Relaxed structures: Fm-3m HfO2(110) on P6222 CrSi2(10-10)

3 cells of HfO2(110) on 2 of CrSi2(10-10), with [1-1-2] along [0001]; the film is strained by +2.3% and −0.1% in the plane and −0.7% along its normal. The learned potential PET-MAD placed the film on the substrate, for up to three pairs of terminations. DFT then relaxed up to 6 Å on each side of the interface, with the rest of the substrate held and the rest of the film rigid, and the same atoms of each slab alone.

The strained slab of Fm-3m HfO2(110) alone (33 Hf and 66 O atoms), relaxed in r2SCAN+rVV10:
99
Lattice="0 6.3101 0 -8.7215 0 0 0 0 32" pbc="T T F"
O -3.22 0.82 6.949
O -0.314 2.924 6.949
O -6.128 5.027 6.949
O -7.658 0.935 7.01
O -4.752 3.038 7.01
O -1.844 5.142 7.01
Hf -1.117 0.952 7.288
Hf -6.931 3.055 7.288
Hf -4.024 5.159 7.288
Hf -3.999 1.945 8.539
Hf -1.092 4.048 8.538
Hf -6.907 6.151 8.539
O -6.232 2.006 8.839
O -1.884 2.063 8.785
O -3.325 4.109 8.839
O -7.698 4.166 8.784
O -0.418 6.213 8.839
O -4.791 6.27 8.785
O -7.226 0.286 10.611
O -4.319 2.39 10.611
O -1.411 4.493 10.611
O -2.83 0.28 10.767
Hf -0.786 0.528 10.802
O -8.645 2.383 10.767
Hf -6.6 2.631 10.802
O -5.738 4.486 10.767
Hf -3.693 4.735 10.802
O -5.926 1.578 12.464
Hf -3.742 1.586 12.464
O -1.559 1.593 12.464
O -7.373 3.696 12.464
O -3.019 3.682 12.464
Hf -0.835 3.69 12.464
Hf -6.649 5.793 12.464
O -4.466 5.8 12.464
O -0.112 5.785 12.464
O -7.373 0.541 14.233
O -3.019 0.527 14.233
Hf -0.835 0.535 14.233
Hf -6.649 2.638 14.233
O -4.466 2.645 14.233
O -0.112 2.63 14.233
O -5.926 4.733 14.233
Hf -3.742 4.741 14.233
O -1.559 4.748 14.233
O -5.926 1.578 16.002
Hf -3.742 1.586 16.003
O -1.559 1.593 16.002
O -7.373 3.696 16.002
O -3.019 3.682 16.002
Hf -0.835 3.69 16.003
Hf -6.649 5.793 16.003
O -4.466 5.8 16.002
O -0.112 5.785 16.002
O -7.373 0.541 17.771
O -3.019 0.527 17.771
Hf -0.835 0.535 17.771
Hf -6.649 2.638 17.771
O -4.466 2.645 17.771
O -0.112 2.63 17.771
O -5.926 4.733 17.771
Hf -3.742 4.741 17.771
O -1.559 4.748 17.771
O -5.926 1.578 19.54
Hf -3.742 1.586 19.54
O -1.559 1.593 19.54
O -7.373 3.696 19.54
O -3.019 3.682 19.54
Hf -0.835 3.69 19.54
Hf -6.649 5.793 19.54
O -4.466 5.8 19.54
O -0.112 5.785 19.54
Hf -0.891 0.533 21.193
O -7.565 0.788 21.239
Hf -6.705 2.636 21.193
O -4.658 2.891 21.239
Hf -3.798 4.74 21.193
O -1.751 4.994 21.239
O -3.16 0.793 21.404
O -0.253 2.896 21.404
O -6.067 4.999 21.404
O -5.59 1.097 23.241
O -1.237 1.153 23.164
O -2.683 3.2 23.241
O -7.051 3.257 23.164
O -8.497 5.304 23.241
O -4.144 5.36 23.164
Hf -3.482 1.227 23.473
Hf -0.575 3.33 23.473
Hf -6.389 5.433 23.473
Hf -0.552 0.12 24.73
Hf -6.367 2.224 24.73
Hf -3.46 4.327 24.73
O -2.733 0.143 25.007
O -8.548 2.247 25.007
O -5.641 4.35 25.007
O -7.175 0.257 25.073
O -4.268 2.361 25.073
O -1.361 4.464 25.073
